Relaxed structures: P6/mmm LaCu2(10-11) on Fm-3m MgO(100)

4 cells of LaCu2(10-11) on 10 of MgO(100), with [1-210] along [001]; the film is strained by −2.1% and −2.3% in the plane and +3.6% along its normal. The learned potential PET-MAD placed the film on the substrate, for up to three pairs of terminations. DFT then relaxed up to 6 Å on each side of the interface, with the rest of the substrate held and the rest of the film rigid, and the same atoms of each slab alone.

The interface (40 Cu, 20 La, 90 Mg and 90 O atoms), relaxed in r2SCAN+rVV10:
240
Lattice="2.9591 2.9591 0 -14.7953 14.7953 0 0 0 44.8" pbc="T T F"
O 1.477 1.479 7.096
Mg -0.003 2.959 7.112
Mg 2.956 2.959 7.112
O -1.482 4.438 7.096
O 1.477 4.438 7.096
Mg -2.962 5.918 7.112
Mg -0.003 5.918 7.112
O -4.441 7.397 7.096
O -1.482 7.397 7.096
Mg -5.921 8.877 7.112
Mg -2.962 8.877 7.112
O -7.4 10.356 7.096
O -4.441 10.357 7.096
Mg -8.88 11.836 7.112
Mg -5.921 11.836 7.112
O -10.359 13.316 7.096
O -7.4 13.316 7.096
Mg -11.839 14.795 7.112
Mg -8.88 14.795 7.112
O -10.359 16.275 7.096
Mg 1.477 1.479 9.2
O -0.003 2.958 9.219
O 2.956 2.958 9.219
Mg -1.482 4.439 9.2
Mg 1.477 4.439 9.2
O -2.962 5.918 9.219
O -0.003 5.918 9.219
Mg -4.441 7.397 9.2
Mg -1.482 7.397 9.2
O -5.921 8.877 9.219
O -2.962 8.877 9.219
Mg -7.4 10.357 9.2
Mg -4.441 10.357 9.2
O -8.88 11.836 9.219
O -5.921 11.836 9.219
Mg -10.359 13.316 9.2
Mg -7.4 13.316 9.2
O -11.839 14.795 9.219
O -8.88 14.795 9.219
Mg -10.359 16.275 9.2
O 1.478 1.479 11.312
Mg -0.002 2.959 11.294
Mg 2.957 2.959 11.294
O -1.481 4.438 11.312
O 1.478 4.438 11.312
Mg -2.961 5.918 11.294
Mg -0.002 5.918 11.294
O -4.44 7.397 11.312
O -1.481 7.397 11.312
Mg -5.92 8.877 11.294
Mg -2.961 8.877 11.294
O -7.4 10.356 11.312
O -4.44 10.356 11.312
Mg -8.879 11.836 11.294
Mg -5.92 11.836 11.294
O -10.358 13.315 11.312
O -7.399 13.315 11.312
Mg -11.838 14.795 11.294
Mg -8.879 14.795 11.294
O -10.358 16.274 11.312
O 0 0 13.395
Mg -1.479 1.479 13.395
Mg 1.48 1.48 13.395
O -2.959 2.959 13.395
O 0 2.959 13.395
Mg -4.439 4.439 13.395
Mg -1.48 4.439 13.395
O -5.918 5.918 13.395
O -2.959 5.918 13.395
Mg -7.398 7.398 13.395
Mg -4.439 7.398 13.395
O -8.877 8.877 13.395
O -5.918 8.877 13.395
Mg -10.357 10.357 13.395
Mg -7.398 10.357 13.395
O -11.836 11.836 13.395
O -8.877 11.836 13.395
Mg -13.316 13.316 13.395
Mg -10.357 13.316 13.395
O -11.836 14.795 13.395
Mg 0 0 15.487
O -1.479 1.479 15.487
O 1.48 1.48 15.487
Mg -2.959 2.959 15.487
Mg 0 2.959 15.487
O -4.439 4.439 15.487
O -1.48 4.439 15.487
Mg -5.918 5.918 15.487
Mg -2.959 5.918 15.487
O -7.398 7.398 15.487
O -4.439 7.398 15.487
Mg -8.877 8.877 15.487
Mg -5.918 8.877 15.487
O -10.357 10.357 15.487
O -7.398 10.357 15.487
Mg -11.836 11.836 15.487
Mg -8.877 11.836 15.487
O -13.316 13.316 15.487
O -10.357 13.316 15.487
Mg -11.836 14.795 15.487
O 0 0 17.579
Mg -1.48 1.48 17.579
Mg 1.48 1.48 17.579
O -2.959 2.959 17.579
O 0 2.959 17.579
Mg -4.439 4.439 17.579
Mg -1.48 4.439 17.579
O -5.918 5.918 17.579
O -2.959 5.918 17.579
Mg -7.398 7.398 17.579
Mg -4.439 7.398 17.579
O -8.877 8.877 17.579
O -5.918 8.877 17.579
Mg -10.357 10.357 17.579
Mg -7.398 10.357 17.579
O -11.836 11.836 17.579
O -8.877 11.836 17.579
Mg -13.316 13.316 17.579
Mg -10.357 13.316 17.579
O -11.836 14.795 17.579
Mg -0.002 0.002 19.676
O -1.48 1.479 19.681
O 1.478 1.481 19.677
Mg -2.96 2.96 19.68
Mg -0.003 2.962 19.673
O -4.435 4.435 19.675
O -1.475 4.434 19.677
Mg -5.921 5.921 19.684
Mg -2.962 5.921 19.671
O -7.396 7.396 19.678
O -4.438 7.397 19.68
Mg -8.875 8.875 19.672
Mg -5.917 8.876 19.689
O -10.365 10.365 19.68
O -7.401 10.36 19.677
Mg -11.836 11.836 19.681
Mg -8.878 11.837 19.688
O -13.316 13.316 19.684
O -10.36 13.319 19.689
Mg -11.834 14.793 19.68
O -2.951 5.91 21.741
O -8.878 8.879 21.735
O -0.014 0.014 21.77
Mg -1.489 1.488 21.778
Mg 1.473 1.486 21.762
O -2.943 2.943 21.799
O -0.007 2.966 21.793
Mg -4.436 4.436 21.765
Mg -1.473 4.432 21.775
O -5.918 5.918 21.788
Mg -7.387 7.387 21.8
Mg -4.45 7.409 21.797
O -5.914 8.873 21.795
Mg -10.367 10.367 21.784
Mg -7.391 10.351 21.776
O -11.845 11.845 21.815
O -8.894 11.853 21.798
Mg -13.316 13.316 21.782
Mg -10.356 13.315 21.795
O -11.828 14.787 21.785
Mg -8.89 8.891 23.723
O 1.453 1.506 23.792
O -4.443 4.443 23.836
Mg -2.939 5.899 23.756
O -10.351 10.351 23.832
Mg 0.008 2.951 23.873
O -1.471 4.43 23.873
Mg -5.912 5.912 23.919
O -4.389 7.348 23.931
O -7.427 7.427 23.9
O -7.389 10.349 23.901
O -13.314 13.314 23.87
Mg -14.773 14.773 23.872
Mg -8.862 14.78 23.908
Mg -11.905 14.864 23.883
Mg -3.001 3.001 24.025
Mg -5.902 8.86 24.047
Mg -8.852 11.812 24.018
O 1.497 4.42 24.102
O -10.406 13.364 24.132
Cu -1.447 4.402 26.15
Cu -10.847 16.759 26.413
Cu -3.622 9.529 26.567
La 1.634 4.281 26.748
La -10.741 13.692 26.785
La -3.642 6.593 26.864
Cu -8.597 11.543 26.876
La -5.691 11.594 26.898
Cu -0.525 6.438 27.113
Cu -13.008 15.96 27.123
Cu -5.719 8.667 27.315
Cu -7.827 13.732 27.358
Cu 0.565 2.387 28.96
Cu -1.66 7.57 29.03
Cu -9.109 15.018 29.035
Cu -6.925 9.873 29.072
La -1.586 4.539 29.42
La -11.207 17.118 29.45
La -3.818 9.728 29.618
La -9.031 11.979 29.698
Cu 1.419 4.493 29.992
Cu -3.746 6.697 30.036
Cu -5.993 11.9 30.047
Cu -11.186 14.137 30.019
Cu 0.198 5.712 31.84
Cu -4.981 7.931 31.84
Cu -7.2 13.109 31.84
Cu -12.378 15.329 31.84
La 0.267 2.685 32.314
La -1.952 7.864 32.314
La -7.13 10.083 32.314
La -9.35 15.261 32.314
Cu -1.883 4.833 32.786
Cu -4.103 10.011 32.786
Cu -9.281 12.23 32.786
Cu -11.5 17.409 32.786
Cu 2.167 3.744 34.724
Cu -3.012 5.963 34.724
Cu -5.231 11.142 34.724
Cu -10.409 13.361 34.724
La 0.015 5.893 34.9
La -5.164 8.112 34.9
La -7.383 13.29 34.9
La -12.561 15.51 34.9
Cu 0.121 2.83 35.79
Cu -2.098 8.009 35.79
Cu -7.276 10.228 35.79
Cu -9.495 15.406 35.79
Cu -1.403 4.35 37.153
Cu -3.623 9.529 37.153
Cu -8.801 11.748 37.153
Cu -11.02 16.926 37.153
Cu -0.683 6.59 37.635
Cu -5.862 8.809 37.635
Cu -8.081 13.987 37.635
Cu -13.259 16.207 37.635
La 1.57 4.335 37.884
La -3.608 6.554 37.884
La -5.827 11.733 37.884
La -11.006 13.952 37.884

The strained slab of P6/mmm LaCu2(10-11) alone (40 Cu and 20 La atoms), relaxed in r2SCAN+rVV10:
60
Lattice="2.9591 2.9591 0 -14.7953 14.7953 0 0 0 25.6" pbc="T T F"
Cu -1.296 4.244 7.106
Cu -3.515 9.423 7.106
Cu -8.694 11.642 7.106
Cu -10.913 16.82 7.106
La 1.695 4.213 7.283
La -3.484 6.432 7.283
La -5.703 11.611 7.283
La -10.881 13.83 7.283
Cu -0.471 6.378 7.783
Cu -5.649 8.597 7.782
Cu -7.868 13.776 7.782
Cu -13.047 15.995 7.782
Cu 0.459 2.49 9.466
Cu -1.76 7.668 9.466
Cu -6.939 9.887 9.466
Cu -9.158 15.066 9.466
La -1.661 4.61 10.077
La -3.88 9.788 10.076
La -9.059 12.007 10.076
La -11.278 17.186 10.076
Cu 1.349 4.559 10.486
Cu -3.829 6.778 10.486
Cu -6.048 11.956 10.486
Cu -11.227 14.176 10.486
Cu 0.126 5.782 12.32
Cu -5.053 8.001 12.32
Cu -7.272 13.179 12.32
Cu -12.45 15.399 12.32
La 0.195 2.755 12.794
La -2.024 7.934 12.794
La -7.202 10.153 12.794
La -9.421 15.331 12.794
Cu -1.955 4.903 13.266
Cu -4.175 10.081 13.266
Cu -9.353 12.3 13.266
Cu -11.572 17.479 13.266
Cu 2.095 3.814 15.205
Cu -3.084 6.033 15.205
Cu -5.303 11.212 15.205
Cu -10.481 13.431 15.205
La -0.057 5.963 15.381
La -5.236 8.182 15.381
La -7.455 13.36 15.381
La -12.633 15.58 15.381
Cu 0.049 2.9 16.27
Cu -2.17 8.079 16.27
Cu -7.348 10.298 16.27
Cu -9.568 15.476 16.27
Cu -1.475 4.42 17.633
Cu -3.695 9.599 17.633
Cu -8.873 11.818 17.633
Cu -11.092 16.996 17.633
Cu 1.464 1.481 18.115
Cu -0.755 6.66 18.115
Cu -5.934 8.879 18.115
Cu -8.153 14.057 18.115
La 1.498 4.405 18.364
La -3.68 6.625 18.364
La -5.899 11.803 18.364
La -11.078 14.022 18.364
